Relaxed structures: Pnma HfSi(110) on P63/mmc MoTe2(0001)

3 cells of HfSi(110) on 11 of MoTe2(0001), with [1-11] along [5-4-10]; the film is strained by −0.2% and −2.0% in the plane and +0.7% along its normal. The learned potential PET-MAD placed the film on the substrate, for up to three pairs of terminations. DFT then relaxed up to 6 Å on each side of the interface, with the rest of the substrate held and the rest of the film rigid, and the same atoms of each slab alone.

The strained slab of Pnma HfSi(110) alone (42 Hf and 42 Si atoms), relaxed in r2SCAN+rVV10:
84
Lattice="-1.7729 9.2123 0 -12.4104 -3.0708 0 0 0 24" pbc="T T F"
Hf -2.775 1.694 6.69
Hf -7.502 3.741 6.69
Hf -12.23 5.788 6.69
Si -12.472 -1.601 6.798
Si -4.79 3.518 6.798
Si -9.518 5.565 6.798
Si -3.89 -0.604 7.037
Si -8.618 1.443 7.037
Si -13.345 3.49 7.037
Hf -5.829 1.161 7.697
Hf -10.557 3.208 7.697
Hf -2.874 8.326 7.697
Hf -10.563 -0.097 8.145
Hf -2.88 5.021 8.145
Hf -7.608 7.069 8.145
Si -7.852 -0.421 8.386
Si -12.58 1.626 8.386
Si -4.898 6.744 8.386
Si -11.481 -2.472 8.864
Si -3.798 2.646 8.864
Si -8.526 4.693 8.864
Hf -1.168 2.373 9.264
Hf -5.895 4.42 9.264
Hf -10.623 6.468 9.264
Hf -3.497 0.116 9.756
Hf -8.225 2.163 9.756
Hf -12.952 4.21 9.756
Si -0.881 -0.143 10.222
Si -5.609 1.904 10.222
Si -10.337 3.951 10.222
Si -9.232 -0.19 10.472
Si -1.549 4.928 10.472
Si -6.277 6.975 10.472
Hf -6.525 -0.499 10.901
Hf -11.253 1.548 10.901
Hf -3.57 6.666 10.901
Hf -11.205 -1.729 11.415
Hf -3.522 3.389 11.415
Hf -8.25 5.436 11.415
Si -8.464 -2.038 11.852
Si -0.782 3.08 11.852
Si -5.51 5.128 11.852
Si -4.456 0.987 12.146
Si -9.184 3.034 12.146
Si -13.912 5.081 12.146
Hf -1.838 0.711 12.564
Hf -6.566 2.758 12.564
Hf -11.293 4.805 12.564
Hf -8.884 0.526 13.083
Hf -1.202 5.644 13.083
Hf -5.929 7.691 13.083
Si -6.262 0.247 13.512
Si -10.989 2.294 13.512
Si -3.307 7.412 13.512
Si -9.921 -1.825 13.75
Si -2.238 3.293 13.75
Si -6.966 5.34 13.75
Hf -11.904 -0.091 14.233
Hf -4.221 5.027 14.233
Hf -8.949 7.074 14.233
Hf -4.213 1.776 14.711
Hf -8.94 3.823 14.711
Hf -13.668 5.87 14.711
Si -1.505 1.463 15.113
Si -6.232 3.511 15.113
Si -10.96 5.558 15.113
Si -5.11 -0.591 15.576
Si -9.838 1.456 15.576
Si -2.155 6.574 15.576
Hf -7.206 1.165 15.845
Hf -11.934 3.213 15.845
Hf -4.251 8.331 15.845
Hf -9.544 -1.113 16.266
Hf -1.862 4.005 16.266
Hf -6.59 6.052 16.266
Si -6.916 -1.326 16.935
Si -11.643 0.721 16.935
Si -3.961 5.839 16.935
Si -2.805 1.591 17.163
Si -7.532 3.638 17.163
Si -12.26 5.685 17.163
Hf -12.518 -1.715 17.289
Hf -4.835 3.403 17.289
Hf -9.563 5.45 17.289

The interface (42 Hf, 44 Mo, 42 Si and 88 Te atoms), relaxed in r2SCAN+rVV10:
216
Lattice="-1.7729 9.2123 0 -12.4104 -3.0708 0 0 0 51.84" pbc="T T F"
Te -10.642 -2.047 6.744
Te -12.415 1.024 6.744
Te -8.87 1.024 6.744
Te -5.324 1.024 6.744
Te -1.778 1.024 6.744
Te -10.642 4.094 6.744
Te -7.097 4.094 6.744
Te -3.551 4.094 6.744
Te -8.87 7.165 6.744
Te -5.324 7.165 6.744
Te -1.778 7.165 6.744
Mo -12.417 -1.023 8.533
Mo -8.872 -1.023 8.533
Mo -5.326 -1.023 8.533
Mo -10.644 2.048 8.533
Mo -7.099 2.048 8.533
Mo -3.553 2.048 8.533
Mo -12.417 5.119 8.533
Mo -8.872 5.119 8.533
Mo -5.326 5.119 8.533
Mo -1.78 5.119 8.533
Mo -3.553 8.19 8.533
Te -10.643 -2.047 10.327
Te -12.416 1.024 10.327
Te -8.87 1.023 10.327
Te -5.325 1.024 10.327
Te -1.779 1.024 10.327
Te -10.643 4.094 10.327
Te -7.098 4.094 10.327
Te -3.552 4.094 10.327
Te -8.87 7.165 10.327
Te -5.325 7.165 10.327
Te -1.779 7.165 10.327
Te -12.41 -1.024 13.805
Te -8.865 -1.024 13.805
Te -5.319 -1.024 13.805
Te -10.637 2.047 13.805
Te -7.092 2.047 13.805
Te -3.546 2.047 13.805
Te -12.41 5.118 13.805
Te -8.865 5.118 13.805
Te -5.319 5.118 13.805
Te -1.773 5.118 13.805
Te -3.546 8.189 13.805
Mo -10.637 -2.047 15.6
Mo -12.41 1.024 15.6
Mo -8.865 1.024 15.6
Mo -5.319 1.024 15.6
Mo -1.773 1.024 15.6
Mo -10.637 4.094 15.6
Mo -7.092 4.094 15.6
Mo -3.546 4.094 15.6
Mo -8.865 7.165 15.6
Mo -5.319 7.165 15.6
Mo -1.773 7.165 15.6
Te -12.41 -1.024 17.395
Te -8.865 -1.024 17.395
Te -5.319 -1.024 17.395
Te -10.637 2.047 17.395
Te -7.092 2.047 17.395
Te -3.546 2.047 17.395
Te -12.41 5.118 17.395
Te -8.865 5.118 17.395
Te -5.319 5.118 17.395
Te -1.773 5.118 17.395
Te -3.546 8.189 17.395
Te -10.637 -2.047 20.924
Te -12.41 1.024 20.924
Te -8.865 1.024 20.924
Te -5.319 1.024 20.924
Te -1.773 1.024 20.924
Te -10.637 4.094 20.924
Te -7.092 4.094 20.924
Te -3.546 4.094 20.924
Te -8.865 7.165 20.924
Te -5.319 7.165 20.924
Te -1.773 7.165 20.924
Mo -12.41 -1.024 22.72
Mo -8.865 -1.024 22.72
Mo -5.319 -1.024 22.72
Mo -10.637 2.047 22.72
Mo -7.092 2.047 22.72
Mo -3.546 2.047 22.72
Mo -12.41 5.118 22.72
Mo -8.865 5.118 22.72
Mo -5.319 5.118 22.72
Mo -1.773 5.118 22.72
Mo -3.546 8.189 22.72
Te -10.637 -2.047 24.515
Te -12.41 1.024 24.515
Te -8.865 1.024 24.515
Te -5.319 1.024 24.515
Te -1.773 1.024 24.515
Te -10.637 4.094 24.515
Te -7.092 4.094 24.515
Te -3.546 4.094 24.515
Te -8.865 7.165 24.515
Te -5.319 7.165 24.515
Te -1.773 7.165 24.515
Te -12.345 -1.008 27.931
Te -8.819 -1.027 28.048
Te -5.252 -0.99 28.046
Te -10.538 2.108 27.983
Te -7.002 2.063 28.02
Te -3.524 2.066 27.981
Te -12.366 5.132 27.963
Te -5.287 5.117 27.995
Te -1.746 5.148 28.017
Te -8.79 5.168 27.957
Te -3.441 8.247 27.979
Mo -12.324 1.01 29.725
Mo -1.718 1.114 29.747
Mo -5.173 7.184 29.741
Mo -10.662 -2.086 29.791
Mo -8.762 1.063 29.794
Mo -7.102 4.122 29.799
Mo -3.537 4.073 29.798
Mo -10.568 4.218 29.754
Mo -8.795 7.132 29.819
Mo -1.692 7.229 29.819
Mo -5.237 1.069 29.86
Te -10.577 2.12 31.437
Te -8.87 -1.022 31.544
Te -1.701 5.105 31.494
Te -5.179 -1.073 31.563
Te -12.366 -0.98 31.589
Te -3.464 2.072 31.644
Te -5.308 5.171 31.574
Te -3.484 8.306 31.585
Te -7.035 2.093 31.665
Te -12.335 5.093 31.673
Te -8.8 5.153 31.668
Si -6.828 -0.682 33.916
Si -11.511 1.248 33.899
Si -3.824 6.334 33.879
Hf -6.497 6.796 34.275
Hf -9.413 -0.395 34.396
Hf -1.716 4.743 34.374
Hf -2.337 -0.257 34.69
Hf -7.077 1.844 34.747
Hf -11.826 3.9 34.74
Si -4.938 0.145 35.041
Si -9.673 2.188 35.03
Si -1.995 7.299 35.036
Si -1.329 2.151 35.307
Si -6.043 4.223 35.281
Si -10.791 6.249 35.324
Hf -11.729 -2.667 35.948
Hf -4.041 2.461 35.931
Hf -8.769 4.508 35.924
Hf -7.039 -1.455 36.42
Hf -4.071 5.704 36.422
Hf -11.763 0.576 36.455
Si -6.807 6.021 36.8
Si -9.768 -1.164 36.858
Si -2.083 3.949 36.85
Si -6.118 0.97 37.094
Si -10.846 3.018 37.087
Si -3.171 8.14 37.081
Hf -4.027 -0.826 37.525
Hf -8.752 1.225 37.538
Hf -13.482 3.269 37.529
Hf -1.687 1.438 38.012
Hf -6.409 3.491 37.993
Hf -11.143 5.532 38.009
Si -4.302 1.686 38.484
Si -9.025 3.735 38.48
Si -13.762 5.777 38.491
Si -8.336 -1.326 38.773
Si -13.07 0.722 38.778
Si -5.389 5.844 38.761
Hf -11.073 -1.015 39.189
Hf -3.393 4.105 39.187
Hf -8.112 6.149 39.172
Hf -6.387 0.226 39.703
Hf -11.115 2.274 39.703
Hf -3.432 7.392 39.703
Si -9.122 0.541 40.128
Si -1.44 5.659 40.128
Si -6.168 7.707 40.128
Si -0.761 0.597 40.394
Si -5.488 2.644 40.394
Si -10.216 4.692 40.394
Hf -3.372 0.845 40.871
Hf -8.099 2.892 40.871
Hf -12.827 4.939 40.871
Hf -8.726 -2.013 41.352
Hf -1.044 3.105 41.352
Hf -5.771 5.152 41.352
Si -11.36 -1.745 41.755
Si -3.677 3.373 41.755
Si -8.405 5.42 41.755
Si -7.697 0.349 42.042
Si -12.424 2.396 42.042
Si -4.742 7.514 42.042
Hf -5.706 -1.399 42.494
Hf -10.434 0.648 42.494
Hf -2.751 5.766 42.494
Hf -0.989 -0.211 42.928
Hf -5.716 1.836 42.928
Hf -10.444 3.883 42.928
Si -3.695 0.085 43.587
Si -8.422 2.132 43.587
Si -13.15 4.179 43.587
Si -12.479 -0.968 43.873
Si -4.796 4.15 43.873
Si -9.524 6.197 43.873
Hf -2.671 2.483 44.021
Hf -7.399 4.53 44.021
Hf -12.127 6.577 44.021
Hf -8.054 -0.46 44.499
Hf -12.782 1.587 44.499
Hf -5.099 6.705 44.499
Si -10.692 -0.103 45.154
Si -3.009 5.015 45.154
Si -7.737 7.062 45.154

The strained slab of Pnma HfSi(110) alone (42 Hf and 42 Si atoms), relaxed in r2SCAN+rVV10:
84
Lattice="-1.7729 9.2123 0 -12.4104 -3.0708 0 0 0 25.6" pbc="T T F"
Si -6.717 -0.708 7.086
Si -11.445 1.339 7.086
Si -3.762 6.457 7.086
Hf -9.35 -0.362 7.733
Hf -1.667 4.755 7.733
Hf -6.395 6.803 7.733
Hf -2.333 -0.244 8.196
Hf -7.061 1.803 8.196
Hf -11.789 3.851 8.196
Si -4.918 0.148 8.327
Si -9.646 2.195 8.327
Si -1.963 7.313 8.327
Si -1.304 2.146 8.647
Si -6.032 4.193 8.647
Si -10.76 6.24 8.647
Hf -11.697 -2.677 9.306
Hf -4.014 2.441 9.306
Hf -8.742 4.488 9.306
Hf -6.997 -1.456 9.717
Hf -11.725 0.591 9.717
Hf -4.042 5.709 9.717
Si -9.739 -1.159 10.181
Si -2.056 3.959 10.181
Si -6.784 6.006 10.181
Si -6.072 0.943 10.47
Si -10.8 2.99 10.47
Si -3.117 8.108 10.47
Hf -3.988 -0.838 10.883
Hf -8.716 1.209 10.883
Hf -13.444 3.257 10.883
Hf -1.646 1.425 11.356
Hf -6.374 3.473 11.356
Hf -11.102 5.52 11.356
Si -4.26 1.668 11.848
Si -8.987 3.716 11.848
Si -13.715 5.763 11.848
Si -8.295 -1.338 12.101
Si -13.023 0.709 12.101
Si -5.34 5.827 12.101
Hf -11.033 -1.03 12.529
Hf -3.35 4.088 12.529
Hf -8.078 6.135 12.528
Hf -6.348 0.208 13.055
Hf -11.076 2.255 13.055
Hf -3.394 7.373 13.055
Si -9.084 0.522 13.48
Si -1.401 5.64 13.48
Si -6.129 7.688 13.48
Si -0.722 0.578 13.746
Si -5.45 2.625 13.746
Si -10.178 4.673 13.746
Hf -3.333 0.826 14.223
Hf -8.061 2.873 14.223
Hf -12.789 4.92 14.223
Hf -8.688 -2.032 14.704
Hf -1.005 3.086 14.704
Hf -5.733 5.133 14.704
Si -11.321 -1.764 15.106
Si -3.639 3.354 15.106
Si -8.366 5.401 15.106
Si -7.658 0.33 15.393
Si -12.386 2.377 15.393
Si -4.703 7.495 15.393
Hf -10.396 0.629 15.846
Hf -2.713 5.747 15.846
Hf -7.441 7.794 15.846
Hf -0.95 -0.23 16.28
Hf -5.678 1.817 16.28
Hf -10.406 3.864 16.28
Si -3.656 0.066 16.939
Si -8.384 2.113 16.939
Si -13.112 4.16 16.939
Si -12.44 -0.987 17.225
Si -4.758 4.131 17.225
Si -9.486 6.178 17.225
Hf -2.633 2.464 17.372
Hf -7.361 4.511 17.372
Hf -12.088 6.558 17.372
Hf -8.015 -0.479 17.851
Hf -12.743 1.568 17.851
Hf -5.061 6.686 17.851
Si -10.653 -0.122 18.505
Si -2.971 4.996 18.505
Si -7.699 7.043 18.505
